Relaxed structures from a DFT study of CH2NCH2 adsorbed on Ir(111)

They can include metastable forms and reference structures, such as a clean host or a free molecule. Learned potentials proposed many of the starting structures, and made any amorphous part.

A slab (C2H4Ir96N), relaxed in rev-vdW-DF2 with the first 64 atoms held:
103
Lattice="10.9144 0 0 -5.4572 9.4522 0 0 0 27.5" pbc="T T F"
Ir 1.364 0.788 6
Ir 4.093 0.788 6
Ir 6.822 0.788 6
Ir 9.55 0.788 6
Ir 0 3.151 6
Ir 2.729 3.151 6
Ir 5.457 3.151 6
Ir 8.186 3.151 6
Ir -1.364 5.514 6
Ir 1.364 5.514 6
Ir 4.093 5.514 6
Ir 6.822 5.514 6
Ir -2.729 7.877 6
Ir 0 7.877 6
Ir 2.729 7.877 6
Ir 5.457 7.877 6
Ir 0 0 8.228
Ir 2.729 0 8.228
Ir 5.457 0 8.228
Ir 8.186 0 8.228
Ir -1.364 2.363 8.228
Ir 1.364 2.363 8.228
Ir 4.093 2.363 8.228
Ir 6.822 2.363 8.228
Ir -2.729 4.726 8.228
Ir 0 4.726 8.228
Ir 2.729 4.726 8.228
Ir 5.457 4.726 8.228
Ir -4.093 7.089 8.228
Ir -1.364 7.089 8.228
Ir 1.364 7.089 8.228
Ir 4.093 7.089 8.228
Ir 0 1.575 10.456
Ir 2.729 1.575 10.456
Ir 5.457 1.575 10.456
Ir 8.186 1.575 10.456
Ir -1.364 3.938 10.456
Ir 1.364 3.938 10.456
Ir 4.093 3.938 10.456
Ir 6.822 3.938 10.456
Ir -2.729 6.301 10.456
Ir 0 6.301 10.456
Ir 2.729 6.301 10.456
Ir 5.457 6.301 10.456
Ir -4.093 8.665 10.456
Ir -1.364 8.665 10.456
Ir 1.364 8.665 10.456
Ir 4.093 8.665 10.456
Ir 1.364 0.788 12.684
Ir 4.093 0.788 12.684
Ir 6.822 0.788 12.684
Ir 9.55 0.788 12.684
Ir 0 3.151 12.684
Ir 2.729 3.151 12.684
Ir 5.457 3.151 12.684
Ir 8.186 3.151 12.684
Ir -1.364 5.514 12.684
Ir 1.364 5.514 12.684
Ir 4.093 5.514 12.684
Ir 6.822 5.514 12.684
Ir -2.729 7.877 12.684
Ir 0 7.877 12.684
Ir 2.729 7.877 12.684
Ir 5.457 7.877 12.684
Ir -1.353 2.369 14.898
Ir 1.369 2.371 14.912
Ir 4.094 2.361 14.891
Ir 6.829 2.362 14.893
Ir -2.715 4.726 14.899
Ir 0.023 4.733 14.932
Ir 2.731 4.726 14.915
Ir 5.459 4.724 14.894
Ir -1.353 7.081 14.912
Ir 1.368 7.08 14.911
Ir 4.069 7.066 14.94
Ir 6.818 7.085 14.901
Ir -2.731 9.447 14.892
Ir 0.002 9.448 14.889
Ir 2.732 9.444 14.894
Ir 5.457 9.447 14.897
Ir 2.751 1.546 17.073
Ir 0.002 1.559 17.081
Ir 5.473 1.57 17.077
Ir 8.204 1.573 17.08
Ir -1.378 3.918 17.085
Ir 1.39 3.872 17.145
Ir 4.153 3.907 17.062
Ir 6.843 3.932 17.082
Ir -2.734 6.293 17.08
Ir 5.479 6.292 17.083
Ir -4.085 8.661 17.078
Ir -1.367 8.678 17.072
Ir 1.377 8.707 17.062
Ir 4.104 8.667 17.083
Ir -0.041 6.338 17.15
Ir 2.776 6.314 17.212
N 1.755 5.722 18.938
C 1.761 4.338 19.201
C 0.552 6.407 19.203
H 2.754 3.965 19.478
H 0.715 7.453 19.488
H 0.954 4.001 19.865
H -0.136 5.866 19.865

A slab (C2H4Ir96N), relaxed in rev-vdW-DF2 with the first 64 atoms held:
103
Lattice="10.9144 0 0 -5.4572 9.4522 0 0 0 27.5" pbc="T T F"
Ir 1.364 0.788 6
Ir 4.093 0.788 6
Ir 6.822 0.788 6
Ir 9.55 0.788 6
Ir 0 3.151 6
Ir 2.729 3.151 6
Ir 5.457 3.151 6
Ir 8.186 3.151 6
Ir -1.364 5.514 6
Ir 1.364 5.514 6
Ir 4.093 5.514 6
Ir 6.822 5.514 6
Ir -2.729 7.877 6
Ir 0 7.877 6
Ir 2.729 7.877 6
Ir 5.457 7.877 6
Ir 0 0 8.228
Ir 2.729 0 8.228
Ir 5.457 0 8.228
Ir 8.186 0 8.228
Ir -1.364 2.363 8.228
Ir 1.364 2.363 8.228
Ir 4.093 2.363 8.228
Ir 6.822 2.363 8.228
Ir -2.729 4.726 8.228
Ir 0 4.726 8.228
Ir 2.729 4.726 8.228
Ir 5.457 4.726 8.228
Ir -4.093 7.089 8.228
Ir -1.364 7.089 8.228
Ir 1.364 7.089 8.228
Ir 4.093 7.089 8.228
Ir 0 1.575 10.456
Ir 2.729 1.575 10.456
Ir 5.457 1.575 10.456
Ir 8.186 1.575 10.456
Ir -1.364 3.938 10.456
Ir 1.364 3.938 10.456
Ir 4.093 3.938 10.456
Ir 6.822 3.938 10.456
Ir -2.729 6.301 10.456
Ir 0 6.301 10.456
Ir 2.729 6.301 10.456
Ir 5.457 6.301 10.456
Ir -4.093 8.665 10.456
Ir -1.364 8.665 10.456
Ir 1.364 8.665 10.456
Ir 4.093 8.665 10.456
Ir 1.364 0.788 12.684
Ir 4.093 0.788 12.684
Ir 6.822 0.788 12.684
Ir 9.55 0.788 12.684
Ir 0 3.151 12.684
Ir 2.729 3.151 12.684
Ir 5.457 3.151 12.684
Ir 8.186 3.151 12.684
Ir -1.364 5.514 12.684
Ir 1.364 5.514 12.684
Ir 4.093 5.514 12.684
Ir 6.822 5.514 12.684
Ir -2.729 7.877 12.684
Ir 0 7.877 12.684
Ir 2.729 7.877 12.684
Ir 5.457 7.877 12.684
Ir -1.363 2.36 14.89
Ir 1.372 2.361 14.893
Ir 4.104 2.369 14.898
Ir 6.826 2.372 14.914
Ir -2.727 4.726 14.913
Ir 0.002 4.724 14.893
Ir 2.742 4.725 14.899
Ir 5.48 4.733 14.932
Ir -4.088 7.08 14.911
Ir -1.389 7.066 14.943
Ir 1.361 7.085 14.901
Ir 4.105 7.08 14.913
Ir -5.455 9.448 14.889
Ir -2.725 9.443 14.894
Ir 0 9.446 14.896
Ir 2.726 9.446 14.892
Ir 8.209 1.546 17.073
Ir 0.015 1.57 17.077
Ir 2.747 1.573 17.08
Ir 5.458 1.559 17.081
Ir -1.304 3.906 17.061
Ir 1.385 3.931 17.082
Ir 4.079 3.917 17.085
Ir 6.846 3.871 17.144
Ir 0.022 6.292 17.083
Ir 2.723 6.292 17.08
Ir 5.415 6.337 17.15
Ir -4.08 8.707 17.062
Ir -1.354 8.667 17.083
Ir 1.373 8.661 17.078
Ir 4.09 8.678 17.072
Ir -2.681 6.312 17.208
N 7.206 5.719 18.931
C 7.216 4.337 19.201
C 6.01 6.411 19.203
H 8.21 3.966 19.474
H 6.181 7.459 19.477
H 6.411 3.999 19.869
H 5.32 5.878 19.87

A slab (C2H4Ir96N), relaxed in rev-vdW-DF2 with the first 64 atoms held:
103
Lattice="10.9144 0 0 -5.4572 9.4522 0 0 0 27.5" pbc="T T F"
Ir 1.364 0.788 6
Ir 4.093 0.788 6
Ir 6.822 0.788 6
Ir 9.55 0.788 6
Ir 0 3.151 6
Ir 2.729 3.151 6
Ir 5.457 3.151 6
Ir 8.186 3.151 6
Ir -1.364 5.514 6
Ir 1.364 5.514 6
Ir 4.093 5.514 6
Ir 6.822 5.514 6
Ir -2.729 7.877 6
Ir 0 7.877 6
Ir 2.729 7.877 6
Ir 5.457 7.877 6
Ir 0 0 8.228
Ir 2.729 0 8.228
Ir 5.457 0 8.228
Ir 8.186 0 8.228
Ir -1.364 2.363 8.228
Ir 1.364 2.363 8.228
Ir 4.093 2.363 8.228
Ir 6.822 2.363 8.228
Ir -2.729 4.726 8.228
Ir 0 4.726 8.228
Ir 2.729 4.726 8.228
Ir 5.457 4.726 8.228
Ir -4.093 7.089 8.228
Ir -1.364 7.089 8.228
Ir 1.364 7.089 8.228
Ir 4.093 7.089 8.228
Ir 0 1.575 10.456
Ir 2.729 1.575 10.456
Ir 5.457 1.575 10.456
Ir 8.186 1.575 10.456
Ir -1.364 3.938 10.456
Ir 1.364 3.938 10.456
Ir 4.093 3.938 10.456
Ir 6.822 3.938 10.456
Ir -2.729 6.301 10.456
Ir 0 6.301 10.456
Ir 2.729 6.301 10.456
Ir 5.457 6.301 10.456
Ir -4.093 8.665 10.456
Ir -1.364 8.665 10.456
Ir 1.364 8.665 10.456
Ir 4.093 8.665 10.456
Ir 1.364 0.788 12.684
Ir 4.093 0.788 12.684
Ir 6.822 0.788 12.684
Ir 9.55 0.788 12.684
Ir 0 3.151 12.684
Ir 2.729 3.151 12.684
Ir 5.457 3.151 12.684
Ir 8.186 3.151 12.684
Ir -1.364 5.514 12.684
Ir 1.364 5.514 12.684
Ir 4.093 5.514 12.684
Ir 6.822 5.514 12.684
Ir -2.729 7.877 12.684
Ir 0 7.877 12.684
Ir 2.729 7.877 12.684
Ir 5.457 7.877 12.684
Ir 5.46 0.001 14.902
Ir 8.184 0.004 14.898
Ir 1.372 2.361 14.898
Ir 4.104 2.365 14.9
Ir 6.829 2.375 14.916
Ir 9.55 2.362 14.894
Ir -2.726 4.721 14.913
Ir 0 4.727 14.897
Ir 2.737 4.726 14.902
Ir 5.481 4.719 14.915
Ir -4.078 7.076 14.913
Ir -1.38 7.074 14.936
Ir 1.36 7.09 14.898
Ir 4.101 7.085 14.898
Ir -5.453 9.448 14.899
Ir -2.724 9.445 14.9
Ir 0.013 1.566 17.08
Ir 2.744 1.569 17.082
Ir 5.464 1.573 17.086
Ir 8.202 1.565 17.078
Ir -1.308 3.902 17.065
Ir 1.383 3.934 17.082
Ir 4.093 3.93 17.083
Ir 0.031 6.297 17.081
Ir 2.734 6.301 17.08
Ir 5.423 6.319 17.063
Ir -4.088 8.68 17.079
Ir -1.35 8.676 17.086
Ir 1.373 8.663 17.081
Ir 4.097 8.667 17.081
Ir 6.832 3.946 17.196
Ir -2.717 6.296 17.187
N -3.015 5.816 19.141
C 7.179 4.523 19.192
H 7.814 3.782 19.701
H 6.23 4.656 19.73
H -2.148 7.401 20.117
C -2.677 6.45 20.202
H -2.922 6.034 21.186

A slab (C2H4Ir96N), relaxed in rev-vdW-DF2 with the first 64 atoms held:
103
Lattice="10.9144 0 0 -5.4572 9.4522 0 0 0 27.5" pbc="T T F"
Ir 1.364 0.788 6
Ir 4.093 0.788 6
Ir 6.822 0.788 6
Ir 9.55 0.788 6
Ir 0 3.151 6
Ir 2.729 3.151 6
Ir 5.457 3.151 6
Ir 8.186 3.151 6
Ir -1.364 5.514 6
Ir 1.364 5.514 6
Ir 4.093 5.514 6
Ir 6.822 5.514 6
Ir -2.729 7.877 6
Ir 0 7.877 6
Ir 2.729 7.877 6
Ir 5.457 7.877 6
Ir 0 0 8.228
Ir 2.729 0 8.228
Ir 5.457 0 8.228
Ir 8.186 0 8.228
Ir -1.364 2.363 8.228
Ir 1.364 2.363 8.228
Ir 4.093 2.363 8.228
Ir 6.822 2.363 8.228
Ir -2.729 4.726 8.228
Ir 0 4.726 8.228
Ir 2.729 4.726 8.228
Ir 5.457 4.726 8.228
Ir -4.093 7.089 8.228
Ir -1.364 7.089 8.228
Ir 1.364 7.089 8.228
Ir 4.093 7.089 8.228
Ir 0 1.575 10.456
Ir 2.729 1.575 10.456
Ir 5.457 1.575 10.456
Ir 8.186 1.575 10.456
Ir -1.364 3.938 10.456
Ir 1.364 3.938 10.456
Ir 4.093 3.938 10.456
Ir 6.822 3.938 10.456
Ir -2.729 6.301 10.456
Ir 0 6.301 10.456
Ir 2.729 6.301 10.456
Ir 5.457 6.301 10.456
Ir -4.093 8.665 10.456
Ir -1.364 8.665 10.456
Ir 1.364 8.665 10.456
Ir 4.093 8.665 10.456
Ir 1.364 0.788 12.684
Ir 4.093 0.788 12.684
Ir 6.822 0.788 12.684
Ir 9.55 0.788 12.684
Ir 0 3.151 12.684
Ir 2.729 3.151 12.684
Ir 5.457 3.151 12.684
Ir 8.186 3.151 12.684
Ir -1.364 5.514 12.684
Ir 1.364 5.514 12.684
Ir 4.093 5.514 12.684
Ir 6.822 5.514 12.684
Ir -2.729 7.877 12.684
Ir 0 7.877 12.684
Ir 2.729 7.877 12.684
Ir 5.457 7.877 12.684
Ir 1.367 2.363 14.902
Ir 4.107 2.363 14.905
Ir 6.826 2.363 14.874
Ir 9.542 2.359 14.903
Ir 0 4.728 14.898
Ir 2.735 4.729 14.903
Ir 5.473 4.712 14.914
Ir 8.175 4.709 14.92
Ir -1.36 7.082 14.904
Ir 1.369 7.105 14.912
Ir 4.095 7.083 14.908
Ir 6.826 7.077 14.897
Ir -5.456 9.449 14.9
Ir -2.72 9.45 14.9
Ir 0.016 9.446 14.915
Ir 2.725 9.444 14.911
Ir 0.006 1.573 17.076
Ir 2.743 1.566 17.074
Ir 5.45 1.573 17.096
Ir 8.216 1.568 17.094
Ir -1.326 3.944 17.077
Ir 1.374 3.934 17.081
Ir 4.077 3.948 17.074
Ir -2.72 6.293 17.087
Ir 0.011 6.302 17.084
Ir 2.733 6.301 17.087
Ir 5.474 6.293 17.089
Ir -1.385 8.637 17.084
Ir 4.138 8.634 17.083
Ir -4.08 8.66 17.081
Ir 6.828 3.947 17.252
Ir 1.38 8.638 17.254
N 6.835 1.557 18.621
C 6.835 0.192 19.165
C 6.837 2.923 19.154
H 5.924 3.142 19.728
H 7.753 3.142 19.722
H 0.462 9.43 19.735
H 2.291 9.43 19.738
